Relaxed structures from a DFT study of interstitial H in amorphous In-Zn oxide (In:Zn = 1:3)

They can include metastable forms and reference structures, such as a clean host or a free molecule. Learned potentials proposed many of the starting structures, and made any amorphous part.

A periodic cell (HIn18O81Zn54, charge +1), relaxed in r2SCAN:
154
Lattice="12.4215 0 0 0 12.4215 0 0 0 12.4215" pbc="T T T"
In 9.287 1.128 0.045
O 5.837 5.381 0.083
O 3.211 7.31 0.209
Zn 1.276 7.727 0.213
O 10.322 6.548 0.274
Zn 4.796 11.117 0.266
O 0.917 9.836 0.51
O 10.289 11.788 0.538
O 5.962 0.325 0.625
Zn 7.013 3.834 0.559
O 1.732 4.49 0.616
In 3.739 5.185 0.617
Zn 1.009 2.505 0.671
Zn 10.484 4.535 0.651
O 0.203 0.645 0.844
O 5.441 9.235 0.82
In 4.445 1.697 0.967
In 1.909 12.039 1.483
O 11.747 3.38 1.632
O 8.696 4.277 1.636
O 7.679 7.082 1.565
O 8.154 10.703 1.561
O 2.555 1.692 1.691
O 5.305 3.459 1.68
O 0.468 6.969 1.796
Zn 11.021 7.519 1.758
O 8.667 1.266 2.007
Zn 6.193 5.983 2.109
In 4.022 8.307 2.06
In 7.138 9.026 2.145
O 3.782 11.262 2.087
Zn 7.231 12.361 2.134
Zn 11.599 1.36 2.325
Zn 10.026 11.007 2.297
In 0.623 4.977 2.424
O 4.327 6.211 2.462
Zn 0.568 9.387 2.476
O 11.028 9.331 2.553
Zn 8.782 5.889 2.815
Zn 8.531 2.901 3.034
O 2.314 8.638 3.165
O 1.142 11.169 3.292
O 10.41 6.593 3.387
Zn 5.176 2.967 3.507
O 2.353 4.286 3.458
O 10.762 12.36 3.516
Zn 2.213 2.309 3.562
O 5.596 8.621 3.631
Zn 4.466 12.259 3.616
O 0.402 1.729 3.91
O 7.136 5.764 3.918
O 8.257 8.886 3.881
O 6.431 11.989 3.875
O 3.929 1.596 4.153
O 6.968 2.523 4.162
Zn 3.801 5.507 4.178
Zn 2.66 10.318 4.18
In 10.178 8.562 4.442
O 12.335 4.699 4.466
Zn 0.135 12.293 4.506
Zn 9.447 0.689 4.581
O 9.672 2.694 4.679
Zn 11.63 2.929 4.846
Zn 1.68 7.76 4.822
Zn 5.984 10.234 4.782
O 4.817 4.163 5.073
Zn 6.764 4.291 5.084
Zn 11.311 6.185 5.141
In 7.176 7.564 5.11
O 12.193 8.058 5.087
O 4.196 10.997 5.131
Zn 6.639 0.932 5.3
Zn 1.65 4.519 5.353
O 2.652 6.319 5.661
O 9.256 7.004 5.85
O 2.031 9.391 5.938
Zn 3.988 2.585 5.962
O 10.333 9.971 6
O 8.388 0.383 6.125
O 7.08 9.549 6.275
O 2.202 3.052 6.378
In 12.401 9.763 6.389
O 0.286 11.85 6.353
O 5.765 6.879 6.649
O 5.393 1.49 6.782
O 11.288 2.496 6.805
In 9.215 2.879 6.808
Zn 3.49 10.352 6.789
O 7.374 3.889 6.855
O 11.849 5.877 7.044
Zn 3.81 7.338 7.013
In 8.731 10.834 6.962
Zn 11.579 0.644 7.372
Zn 1.209 5.949 7.749
Zn 6.624 5.488 7.751
In 9.826 6.533 7.771
Zn 11.709 4.053 7.942
O 4.515 9.062 7.875
Zn 1.706 2.534 8.147
In 6.504 8.469 8.1
Zn 4.386 0.569 8.281
In 6.532 2.453 8.303
O 9.838 4.453 8.329
O 10.229 11.873 8.286
O 3.179 11.513 8.354
O 7.827 6.853 8.536
O 2.476 7.098 8.486
O 0.302 9.809 8.457
Zn 1.26 11.703 8.537
O 0.541 1.087 8.684
O 8.563 2.143 8.729
O 0.964 4.296 8.835
O 7.909 9.99 8.828
O 3.393 2.084 9.039
O 5.845 4.286 9.174
O 6.065 0.659 9.372
O 10.527 7.552 9.41
Zn 0.998 8.302 9.402
Zn 4.008 10.094 9.494
Zn 11.284 10.68 9.469
Zn 9.299 0.53 9.569
H 8.286 6.086 9.914
Zn 6.875 11.321 9.864
Zn 4.178 3.602 10
Zn 9.173 8.816 9.956
O 5.46 7.395 10.116
In 9.412 3.597 10.255
O 2.56 9.135 10.377
In 3.385 7.152 10.462
Zn 12.356 1.168 10.611
Zn 6.22 5.637 10.634
O 0.349 11.616 10.572
Zn 2.941 1.297 10.819
O 10.459 1.694 10.783
O 3.25 5.064 10.833
O 8.259 5.538 10.757
O 5.389 10.48 10.765
In 1.056 4.576 10.942
Zn 11.171 6.558 10.919
O 0.742 6.894 10.862
O 10.434 9.941 10.988
O 11.195 4.527 11.141
O 8.179 12.235 11.056
O 1.332 2.427 11.161
Zn 6.444 1.262 11.256
Zn 1.898 10.637 11.338
O 4.663 2.286 11.425
Zn 6.051 8.725 11.444
O 7.991 8.723 11.541
O 7.902 2.678 11.663
O 3.049 12.1 11.933
Zn 8.858 10.55 12.089
Zn 8.483 6.965 12.241
Zn 11.784 10.908 12.219

A periodic cell (HIn18O81Zn54, charge +1), relaxed in HSE06:
154
Lattice="12.4215 0 0 0 12.4215 0 0 0 12.4215" pbc="T T T"
In 9.29 1.103 0.021
O 5.779 5.294 0.082
O 3.199 7.349 0.177
Zn 1.25 7.71 0.204
O 10.325 6.569 0.286
Zn 4.783 11.135 0.272
O 0.863 9.764 0.468
O 10.301 11.78 0.531
O 5.951 0.334 0.621
Zn 7.069 3.799 0.567
O 1.739 4.51 0.604
In 3.69 5.275 0.555
Zn 1.022 2.527 0.674
Zn 10.492 4.55 0.664
O 5.426 9.246 0.829
O 0.232 0.674 0.866
In 4.506 1.766 0.992
O 7.624 7.054 1.543
In 1.948 12.115 1.485
O 11.772 3.403 1.641
O 8.154 10.681 1.569
O 2.61 1.74 1.676
O 8.723 4.278 1.656
O 5.505 3.385 1.772
O 0.476 6.926 1.795
Zn 11.049 7.509 1.791
O 8.653 1.277 1.959
Zn 6.176 5.893 2.098
In 4.03 8.302 2.06
In 7.135 9 2.131
O 3.778 11.298 2.094
Zn 7.235 12.351 2.121
Zn 11.616 1.375 2.336
Zn 10.034 11.008 2.294
In 0.634 4.965 2.438
O 4.309 6.208 2.419
Zn 0.575 9.445 2.444
O 11.039 9.334 2.576
Zn 8.766 5.915 2.805
Zn 8.547 2.879 3.043
O 2.316 8.655 3.131
O 1.16 11.203 3.255
O 10.397 6.598 3.403
O 2.352 4.287 3.46
O 10.751 12.379 3.509
Zn 2.233 2.32 3.561
Zn 5.247 2.901 3.575
O 5.601 8.615 3.611
Zn 4.479 12.259 3.634
O 8.265 8.824 3.85
O 0.419 1.74 3.915
O 7.127 5.756 3.915
O 6.438 11.993 3.873
Zn 3.82 5.492 4.146
O 3.93 1.592 4.174
O 7.036 2.507 4.246
Zn 2.661 10.327 4.154
In 10.177 8.549 4.447
O 12.348 4.708 4.481
Zn 0.135 12.297 4.478
Zn 9.464 0.694 4.619
O 9.698 2.689 4.702
Zn 1.673 7.785 4.8
Zn 5.988 10.223 4.761
Zn 11.658 2.935 4.873
O 4.832 4.163 5.067
Zn 6.777 4.297 5.104
In 7.184 7.547 5.097
O 12.186 8.056 5.105
O 4.203 10.977 5.123
Zn 11.315 6.187 5.156
Zn 6.653 0.902 5.337
Zn 1.675 4.556 5.356
O 2.684 6.348 5.603
O 9.25 6.99 5.865
O 2.009 9.423 5.907
Zn 3.986 2.605 5.973
O 10.321 9.938 6.007
O 8.388 0.319 6.129
O 7.095 9.526 6.245
O 0.242 11.845 6.318
O 2.211 3.099 6.407
In 12.389 9.771 6.38
O 5.778 6.874 6.637
O 5.395 1.509 6.802
O 11.278 2.498 6.828
In 9.224 2.92 6.814
Zn 3.48 10.345 6.776
O 7.39 3.912 6.876
Zn 3.809 7.32 6.986
In 8.735 10.809 6.959
O 11.836 5.878 7.069
Zn 11.581 0.635 7.377
Zn 6.621 5.5 7.775
Zn 1.173 5.941 7.819
In 9.808 6.533 7.779
O 4.519 9.049 7.858
Zn 11.694 4.057 7.95
In 6.504 8.475 8.053
Zn 1.708 2.533 8.162
Zn 4.386 0.587 8.3
In 6.542 2.465 8.302
O 3.19 11.513 8.338
O 10.216 11.868 8.283
O 9.826 4.464 8.351
O 0.292 9.813 8.438
O 7.812 6.879 8.546
O 2.465 7.105 8.465
Zn 1.272 11.688 8.565
O 0.549 1.067 8.681
O 8.565 2.153 8.707
O 7.881 9.993 8.802
O 0.939 4.282 8.861
O 3.384 2.081 9.067
O 5.838 4.277 9.177
O 6.074 0.681 9.375
O 10.492 7.543 9.412
Zn 0.995 8.319 9.397
Zn 4.009 10.09 9.475
Zn 11.273 10.68 9.453
Zn 9.289 0.541 9.553
H 8.274 6.085 9.934
Zn 9.131 8.808 9.948
Zn 6.863 11.325 9.862
Zn 4.172 3.609 10.011
O 5.433 7.383 10.143
In 9.414 3.59 10.258
In 3.369 7.167 10.428
O 2.554 9.143 10.355
Zn 12.357 1.157 10.607
O 0.339 11.601 10.57
Zn 6.204 5.633 10.654
O 10.455 1.69 10.777
O 3.218 5.089 10.8
O 8.24 5.54 10.768
O 0.726 6.884 10.841
O 5.377 10.485 10.757
Zn 2.937 1.311 10.86
In 1.036 4.575 10.949
Zn 11.156 6.56 10.921
O 10.401 9.938 10.958
O 8.179 12.229 11.046
O 1.316 2.435 11.165
O 11.176 4.525 11.15
Zn 6.44 1.266 11.257
O 4.653 2.3 11.445
Zn 6.03 8.735 11.444
Zn 1.88 10.616 11.367
O 7.971 8.725 11.546
O 7.925 2.67 11.636
O 3.024 12.083 11.939
Zn 8.847 10.546 12.09
Zn 8.491 6.977 12.249
Zn 11.753 10.848 12.186

A periodic cell (HIn18O81Zn54, charge -1), relaxed in r2SCAN:
154
Lattice="12.4215 0 0 0 12.4215 0 0 0 12.4215" pbc="T T T"
Zn 7.352 4.111 0.186
O 3.209 7.251 0.217
Zn 1.277 7.662 0.196
O 10.349 6.532 0.284
Zn 4.724 11.148 0.3
O 0.897 9.71 0.443
O 10.345 11.626 0.39
O 5.922 0.347 0.639
In 3.733 5.096 0.639
Zn 0.984 2.57 0.71
O 1.671 4.515 0.653
Zn 10.475 4.519 0.662
O 0.119 0.766 0.849
O 5.402 9.252 0.816
In 4.439 1.752 1.03
O 7.641 7.011 1.475
O 8.166 10.649 1.508
In 1.825 12.124 1.456
O 2.523 1.72 1.719
O 11.716 3.433 1.724
O 8.726 4.218 1.661
Zn 11.03 7.521 1.735
O 5.006 3.597 1.768
O 0.483 6.984 1.825
O 8.704 1.188 1.913
Zn 6.18 5.814 2.003
In 4.028 8.25 2.058
In 7.131 8.963 2.082
O 3.708 11.325 2.093
Zn 7.247 12.312 2.095
Zn 10.07 11.024 2.214
Zn 11.525 1.458 2.353
Zn 0.588 9.372 2.411
In 0.557 5.015 2.505
O 4.334 6.202 2.474
O 11.046 9.328 2.485
Zn 8.775 5.897 2.766
Zn 8.53 2.774 3.012
O 2.318 8.643 3.145
O 1.094 11.175 3.224
O 10.434 6.545 3.34
O 10.74 12.396 3.444
Zn 5.103 2.966 3.541
O 2.279 4.307 3.523
Zn 2.176 2.328 3.593
O 5.6 8.613 3.598
Zn 4.458 12.279 3.623
O 8.279 8.705 3.765
O 6.408 11.957 3.823
O 0.375 1.736 3.935
O 7.119 5.699 3.852
O 6.915 2.468 4.109
Zn 2.653 10.355 4.095
O 3.872 1.587 4.203
Zn 3.786 5.497 4.172
In 10.197 8.553 4.356
Zn 0.083 12.274 4.466
O 12.273 4.713 4.59
Zn 9.508 0.458 4.738
O 9.649 2.555 4.716
Zn 1.63 7.798 4.815
Zn 5.974 10.207 4.76
Zn 11.607 2.906 4.899
Zn 6.751 4.247 5.035
O 4.794 4.166 5.11
In 7.172 7.486 5.051
O 12.139 8.029 5.122
O 4.188 10.98 5.11
Zn 11.184 6.174 5.233
Zn 6.681 0.871 5.294
Zn 1.62 4.55 5.419
O 2.631 6.354 5.632
O 10.361 10.259 5.564
O 9.27 6.901 5.821
O 1.937 9.478 5.841
Zn 3.975 2.582 6.003
O 8.319 0.156 6.133
O 7.107 9.406 6.165
In 12.305 9.815 6.337
O 0.256 11.896 6.32
O 2.196 3.076 6.421
O 5.745 6.826 6.618
O 5.395 1.471 6.783
In 9.239 2.971 6.81
O 7.36 3.894 6.812
Zn 3.373 10.394 6.75
O 11.304 2.545 6.872
Zn 3.801 7.286 6.981
In 8.829 10.573 6.986
O 11.804 6.02 7.181
Zn 11.596 0.656 7.415
Zn 6.691 5.498 7.742
Zn 1.173 5.972 7.823
In 9.786 6.772 7.849
O 4.419 9.061 7.782
Zn 11.638 4.161 7.992
In 6.408 8.481 8.007
O 9.912 8.933 8.092
Zn 1.664 2.53 8.178
O 10.261 11.823 8.249
Zn 4.337 0.605 8.294
In 6.545 2.461 8.28
O 9.767 4.543 8.32
O 0.382 9.759 8.391
O 3.152 11.524 8.352
O 2.529 7.044 8.507
O 7.754 6.932 8.597
O 0.554 1.058 8.737
O 8.579 2.126 8.67
Zn 1.209 11.645 8.676
O 0.924 4.293 8.845
O 7.545 10.127 8.767
O 3.382 2.134 9.056
O 5.888 4.297 9.166
Zn 11.089 10.282 9.21
O 5.986 0.77 9.437
Zn 1.115 8.309 9.378
Zn 4.008 10.078 9.44
Zn 9.311 0.49 9.494
H 10.391 7.006 9.683
Zn 8.864 8.862 9.763
Zn 6.736 11.433 9.897
Zn 4.243 3.639 10.017
O 5.449 7.432 10.093
In 9.41 3.602 10.236
O 2.618 9.103 10.396
Zn 6.476 5.787 10.509
In 3.426 7.091 10.498
O 0.361 11.519 10.573
Zn 12.348 1.067 10.691
O 10.462 1.662 10.728
Zn 2.919 1.337 10.836
O 3.196 5.023 10.844
O 0.713 6.901 10.824
O 5.279 10.53 10.809
O 10.419 9.617 10.886
In 1.046 4.532 10.955
Zn 11.185 6.488 10.952
O 8.239 12.107 10.983
O 8.263 5.233 11.114
O 1.299 2.404 11.19
O 11.238 4.466 11.18
Zn 6.37 1.348 11.304
Zn 5.992 8.777 11.426
Zn 1.929 10.601 11.37
O 4.589 2.324 11.48
O 7.935 8.663 11.469
O 7.919 2.525 11.615
Zn 8.879 10.43 12.011
Zn 11.729 10.589 12.008
O 2.984 12.128 11.955
Zn 8.519 6.917 12.152
In 9.313 0.996 12.379
O 5.801 5.337 12.402

A periodic cell (HIn18O81Zn54, charge -1), relaxed in HSE06:
154
Lattice="12.4215 0 0 0 12.4215 0 0 0 12.4215" pbc="T T T"
Zn 7.377 4.112 0.186
O 3.209 7.243 0.213
Zn 1.273 7.635 0.198
O 10.352 6.539 0.292
Zn 4.727 11.152 0.307
O 0.863 9.668 0.418
O 10.338 11.634 0.387
O 5.91 0.362 0.649
O 1.691 4.505 0.648
In 3.736 5.105 0.638
Zn 0.987 2.561 0.707
Zn 10.483 4.528 0.672
O 5.394 9.251 0.823
O 0.143 0.753 0.871
In 4.449 1.777 1.02
O 7.624 7.016 1.47
O 8.16 10.639 1.513
In 1.857 12.154 1.468
O 2.546 1.732 1.716
O 11.732 3.436 1.725
O 8.731 4.228 1.671
O 4.993 3.598 1.781
O 0.491 6.935 1.824
Zn 11.057 7.504 1.759
O 8.7 1.196 1.893
Zn 6.176 5.812 2.012
In 4.031 8.247 2.053
In 7.13 8.957 2.082
O 3.708 11.334 2.107
Zn 7.248 12.31 2.091
Zn 10.074 11.019 2.207
Zn 11.544 1.447 2.36
Zn 0.591 9.416 2.387
In 0.577 4.989 2.505
O 4.331 6.21 2.462
O 11.054 9.325 2.494
Zn 8.766 5.92 2.763
Zn 8.53 2.771 3.009
O 2.318 8.648 3.119
O 1.109 11.193 3.209
O 10.422 6.558 3.357
O 10.73 12.398 3.446
O 2.283 4.305 3.524
Zn 2.182 2.328 3.593
Zn 5.109 2.962 3.551
O 5.606 8.613 3.581
Zn 4.464 12.279 3.639
O 8.287 8.677 3.751
O 6.411 11.963 3.824
O 0.376 1.743 3.943
O 7.121 5.705 3.86
O 6.922 2.472 4.114
Zn 2.66 10.35 4.081
O 3.873 1.589 4.209
Zn 3.792 5.503 4.163
In 10.199 8.553 4.354
Zn 0.081 12.274 4.451
O 12.279 4.719 4.589
Zn 9.505 0.483 4.741
O 9.646 2.564 4.736
Zn 5.978 10.201 4.743
Zn 1.629 7.814 4.802
Zn 11.611 2.917 4.911
Zn 6.753 4.247 5.042
O 4.8 4.174 5.103
In 7.192 7.481 5.051
O 12.139 8.035 5.129
O 4.193 10.968 5.108
Zn 11.199 6.186 5.24
Zn 6.683 0.871 5.302
Zn 1.632 4.57 5.412
O 2.644 6.372 5.609
O 10.362 10.232 5.574
O 9.271 6.895 5.831
O 1.93 9.491 5.827
Zn 3.974 2.6 6
O 8.313 0.126 6.123
O 7.12 9.397 6.144
In 12.307 9.816 6.33
O 0.231 11.889 6.302
O 2.202 3.107 6.436
O 5.758 6.828 6.609
Zn 3.378 10.383 6.745
O 5.397 1.492 6.792
In 9.244 2.999 6.823
O 7.371 3.903 6.818
O 11.291 2.552 6.881
Zn 3.805 7.273 6.981
In 8.831 10.569 6.977
O 11.802 6.023 7.204
Zn 11.593 0.649 7.412
Zn 6.691 5.507 7.754
In 9.783 6.779 7.849
O 4.431 9.049 7.779
Zn 1.16 5.96 7.886
Zn 11.63 4.166 8
In 6.418 8.489 7.97
O 9.9 8.928 8.085
Zn 1.667 2.529 8.182
O 10.244 11.828 8.245
Zn 4.344 0.61 8.298
In 6.551 2.467 8.276
O 9.763 4.549 8.34
O 3.163 11.517 8.347
O 0.371 9.758 8.379
O 2.529 7.044 8.512
O 7.751 6.956 8.583
O 0.554 1.048 8.723
O 8.575 2.141 8.661
O 7.535 10.126 8.743
Zn 1.217 11.637 8.683
O 0.909 4.279 8.872
O 3.374 2.121 9.067
O 5.88 4.286 9.16
Zn 11.066 10.269 9.18
O 6 0.777 9.427
Zn 1.129 8.324 9.377
Zn 4.009 10.066 9.436
Zn 9.3 0.501 9.489
H 10.346 7.018 9.699
Zn 8.846 8.851 9.757
Zn 6.733 11.426 9.885
Zn 4.234 3.631 10.018
O 5.433 7.412 10.119
In 9.406 3.606 10.243
O 2.623 9.098 10.4
Zn 6.449 5.766 10.533
In 3.42 7.085 10.501
O 0.378 11.523 10.574
Zn 12.341 1.069 10.664
O 10.451 1.663 10.73
O 3.192 5.023 10.843
O 0.709 6.883 10.813
O 5.282 10.528 10.804
Zn 2.912 1.33 10.851
O 10.397 9.641 10.866
In 1.049 4.524 10.97
Zn 11.184 6.475 10.955
O 8.224 12.115 10.981
O 8.258 5.233 11.111
O 1.29 2.4 11.191
O 11.234 4.457 11.186
Zn 6.375 1.343 11.299
Zn 5.986 8.776 11.427
Zn 1.919 10.584 11.395
O 4.588 2.313 11.476
O 7.928 8.664 11.47
O 7.927 2.525 11.608
Zn 8.871 10.434 12.008
Zn 11.716 10.6 11.981
O 2.98 12.112 11.97
Zn 8.525 6.921 12.158
In 9.303 0.988 12.367
O 5.798 5.31 12.417

A periodic cell (HIn18O81Zn54, charge +1), relaxed in r2SCAN:
154
Lattice="12.4215 0 0 0 12.4215 0 0 0 12.4215" pbc="T T T"
O 5.802 5.43 0.032
In 9.262 1.224 0.12
Zn 7.26 4.111 0.209
O 3.189 7.322 0.219
Zn 1.26 7.73 0.247
Zn 4.818 11.101 0.227
O 10.406 6.549 0.278
O 0.942 9.899 0.55
O 5.929 0.322 0.647
O 1.716 4.46 0.621
Zn 10.574 4.518 0.613
O 10.305 11.922 0.629
Zn 1.058 2.453 0.679
In 3.728 5.181 0.651
O 5.493 9.194 0.767
O 0.286 0.55 0.891
In 4.505 1.811 0.972
O 7.706 7.07 1.502
O 8.171 10.655 1.467
In 2.025 11.971 1.502
O 11.774 3.304 1.608
O 8.764 4.29 1.581
O 2.604 1.629 1.693
O 5.052 3.642 1.724
O 0.476 6.948 1.829
Zn 11.036 7.51 1.801
Zn 6.178 5.926 2.033
O 8.661 1.228 2.139
In 4.013 8.36 2.05
In 7.147 8.988 2.121
O 3.849 11.112 2.102
Zn 7.212 12.321 2.101
Zn 11.642 1.306 2.333
Zn 10.035 10.979 2.335
In 0.643 4.944 2.421
O 4.33 6.287 2.477
Zn 0.567 9.419 2.499
O 11.033 9.323 2.587
Zn 8.784 5.895 2.795
Zn 8.431 2.98 2.982
O 2.299 8.641 3.18
O 1.176 11.187 3.324
O 10.388 6.599 3.434
Zn 5.064 3.045 3.514
O 2.371 4.264 3.462
O 10.785 12.331 3.538
Zn 2.213 2.284 3.559
O 5.608 8.655 3.61
Zn 4.461 12.246 3.591
O 8.265 8.895 3.845
O 0.399 1.726 3.922
O 7.12 5.758 3.858
O 6.438 11.998 3.852
O 6.883 2.568 4.098
O 3.928 1.573 4.162
Zn 3.799 5.548 4.167
Zn 2.657 10.297 4.218
Zn 9.35 0.793 4.358
O 12.346 4.693 4.45
In 10.157 8.553 4.491
Zn 0.14 12.293 4.534
O 9.626 2.773 4.612
Zn 11.589 2.938 4.801
Zn 1.657 7.758 4.823
Zn 5.981 10.261 4.754
O 4.78 4.2 5.118
Zn 6.729 4.316 5.071
Zn 11.324 6.17 5.147
In 7.145 7.567 5.051
O 12.174 8.056 5.123
O 4.195 11.009 5.133
Zn 6.613 0.975 5.255
Zn 1.665 4.511 5.349
O 2.63 6.319 5.652
O 9.157 7.06 5.899
O 8.415 0.483 6.043
Zn 3.979 2.582 5.972
O 2.016 9.382 5.972
O 10.332 10.009 5.996
O 7.097 9.63 6.227
O 2.185 3.026 6.362
In 12.38 9.752 6.423
O 0.305 11.844 6.389
O 5.74 6.905 6.587
O 5.392 1.487 6.769
O 11.246 2.486 6.756
In 9.166 2.823 6.751
O 7.357 3.904 6.832
Zn 3.494 10.36 6.787
In 8.74 10.93 6.916
O 11.781 5.87 7.037
Zn 3.771 7.342 7.014
Zn 11.539 0.657 7.348
Zn 6.567 5.506 7.719
Zn 1.132 5.96 7.749
In 9.717 6.5 7.811
Zn 11.67 4.036 7.9
O 4.51 9.066 7.855
In 6.507 8.527 7.984
Zn 1.705 2.551 8.144
Zn 4.383 0.568 8.271
In 6.516 2.459 8.292
O 9.803 4.434 8.295
O 10.217 11.907 8.309
O 3.179 11.509 8.357
Zn 1.259 11.736 8.391
O 2.411 7.107 8.462
O 0.265 9.862 8.493
O 7.711 6.891 8.58
O 0.521 1.097 8.65
O 8.542 2.142 8.715
O 0.919 4.287 8.819
O 7.937 10.023 8.773
O 3.376 2.067 9.04
O 5.791 4.274 9.121
O 6.062 0.637 9.351
O 10.561 7.569 9.365
Zn 0.974 8.332 9.391
Zn 4.008 10.074 9.491
Zn 9.282 0.569 9.597
Zn 11.297 10.77 9.561
Zn 9.287 8.943 9.828
Zn 6.891 11.313 9.839
Zn 4.16 3.6 10.004
O 5.329 7.315 10.07
In 9.393 3.622 10.226
H 7.704 7.509 10.18
O 2.554 9.135 10.36
Zn 12.329 1.23 10.533
Zn 6.307 5.654 10.524
In 3.285 7.098 10.464
O 0.309 11.671 10.621
O 5.434 10.423 10.741
Zn 2.948 1.255 10.826
O 10.441 1.732 10.812
O 3.188 5.021 10.845
In 1.038 4.54 10.942
Zn 11.191 6.579 10.889
O 0.761 6.929 10.868
O 8.177 5.161 11.047
O 7.843 8.087 10.989
O 10.346 9.979 11.039
O 11.236 4.544 11.108
O 8.172 12.238 11.061
Zn 6.411 1.217 11.246
O 1.335 2.39 11.167
Zn 1.865 10.629 11.297
O 4.651 2.256 11.399
Zn 5.915 8.603 11.403
O 7.848 2.529 11.693
O 3.076 12.037 11.916
Zn 8.977 10.748 12.11
Zn 8.543 6.692 12.226
Zn 11.929 11.239 12.391

A periodic cell (HIn18O81Zn54, charge +1), relaxed in HSE06:
154
Lattice="12.4215 0 0 0 12.4215 0 0 0 12.4215" pbc="T T T"
In 9.253 1.203 0.076
O 5.809 5.386 0.052
Zn 7.302 4.105 0.205
O 3.192 7.301 0.224
Zn 4.809 11.106 0.239
O 10.405 6.564 0.279
Zn 1.265 7.705 0.257
O 0.936 9.893 0.549
O 5.917 0.335 0.647
O 1.724 4.462 0.623
Zn 10.577 4.533 0.618
O 10.3 11.917 0.616
Zn 1.049 2.451 0.684
In 3.733 5.165 0.655
O 5.475 9.195 0.781
O 0.281 0.546 0.912
In 4.487 1.803 0.96
O 7.697 7.08 1.491
O 8.164 10.647 1.464
In 2.025 11.986 1.503
O 11.785 3.323 1.616
O 8.772 4.294 1.596
O 2.599 1.629 1.691
O 4.996 3.617 1.729
O 0.473 6.921 1.832
Zn 11.046 7.507 1.818
Zn 6.184 5.927 2.03
In 4.02 8.332 2.05
O 8.667 1.238 2.071
In 7.145 8.988 2.116
O 3.838 11.151 2.109
Zn 7.221 12.332 2.092
Zn 11.634 1.311 2.343
Zn 10.03 10.983 2.326
In 0.65 4.934 2.423
O 4.336 6.277 2.467
Zn 0.571 9.445 2.493
O 11.037 9.33 2.6
Zn 8.782 5.911 2.787
Zn 8.458 2.944 2.98
O 2.31 8.642 3.163
O 1.186 11.197 3.318
O 10.379 6.615 3.447
Zn 5.071 3.031 3.517
O 2.361 4.269 3.466
O 10.771 12.335 3.542
Zn 2.211 2.288 3.554
O 5.619 8.647 3.595
Zn 4.471 12.253 3.607
O 8.271 8.869 3.831
O 6.444 12.005 3.844
O 0.393 1.731 3.929
O 7.126 5.763 3.857
O 6.893 2.565 4.092
O 3.919 1.576 4.17
Zn 3.802 5.547 4.16
Zn 2.671 10.297 4.196
Zn 9.39 0.772 4.453
O 12.342 4.7 4.451
In 10.156 8.555 4.492
Zn 0.147 12.294 4.523
O 9.628 2.753 4.642
Zn 5.995 10.258 4.732
Zn 11.599 2.948 4.823
Zn 1.659 7.782 4.825
In 7.159 7.56 5.039
O 4.787 4.202 5.104
Zn 6.732 4.31 5.06
O 12.171 8.066 5.133
O 4.209 10.991 5.125
Zn 11.338 6.184 5.155
Zn 6.622 0.977 5.258
Zn 1.669 4.533 5.344
O 2.644 6.338 5.633
O 9.16 7.064 5.911
Zn 3.975 2.6 5.966
O 2.002 9.412 5.956
O 10.327 9.999 5.998
O 8.394 0.433 6.065
O 7.113 9.615 6.204
O 2.188 3.062 6.379
In 12.372 9.756 6.421
O 0.28 11.842 6.381
O 5.758 6.902 6.572
O 5.395 1.51 6.773
O 11.235 2.496 6.778
In 9.177 2.883 6.77
O 7.364 3.918 6.827
Zn 3.507 10.341 6.773
In 8.743 10.909 6.921
Zn 3.785 7.317 7.017
O 11.788 5.874 7.053
Zn 11.53 0.657 7.362
Zn 6.572 5.513 7.731
Zn 1.125 5.95 7.803
In 9.711 6.511 7.813
O 4.527 9.049 7.848
Zn 11.665 4.052 7.914
In 6.521 8.532 7.941
Zn 1.706 2.554 8.15
Zn 4.39 0.578 8.274
In 6.524 2.465 8.281
O 9.797 4.454 8.308
O 3.197 11.502 8.336
Zn 1.276 11.735 8.335
O 10.21 11.902 8.312
O 2.421 7.101 8.471
O 0.27 9.864 8.48
O 0.531 1.083 8.642
O 7.703 6.914 8.575
O 8.542 2.165 8.696
O 0.908 4.279 8.848
O 7.918 10.026 8.753
O 3.37 2.059 9.045
O 5.796 4.263 9.12
O 6.075 0.653 9.343
O 10.539 7.556 9.365
Zn 1.006 8.351 9.388
Zn 4.01 10.058 9.478
Zn 9.268 0.584 9.576
Zn 11.305 10.768 9.563
Zn 9.261 8.928 9.824
Zn 6.879 11.313 9.839
Zn 4.161 3.592 10.004
O 5.304 7.289 10.108
In 9.392 3.629 10.229
H 7.668 7.52 10.182
O 2.567 9.13 10.372
Zn 12.328 1.221 10.518
Zn 6.295 5.639 10.547
In 3.273 7.081 10.479
O 0.302 11.667 10.631
O 5.426 10.424 10.739
Zn 2.933 1.257 10.831
O 10.434 1.74 10.795
O 3.181 5.01 10.85
Zn 11.2 6.581 10.891
O 0.768 6.925 10.864
In 1.039 4.53 10.961
O 8.184 5.162 11.048
O 7.816 8.088 10.987
O 10.323 9.971 11.012
O 8.172 12.235 11.047
O 11.236 4.543 11.113
Zn 6.402 1.228 11.243
O 1.318 2.388 11.175
Zn 1.858 10.622 11.308
O 4.637 2.247 11.4
Zn 5.891 8.608 11.407
O 7.86 2.53 11.662
O 3.062 12.035 11.924
Zn 8.979 10.746 12.103
Zn 8.546 6.705 12.22
Zn 11.935 11.248 12.398
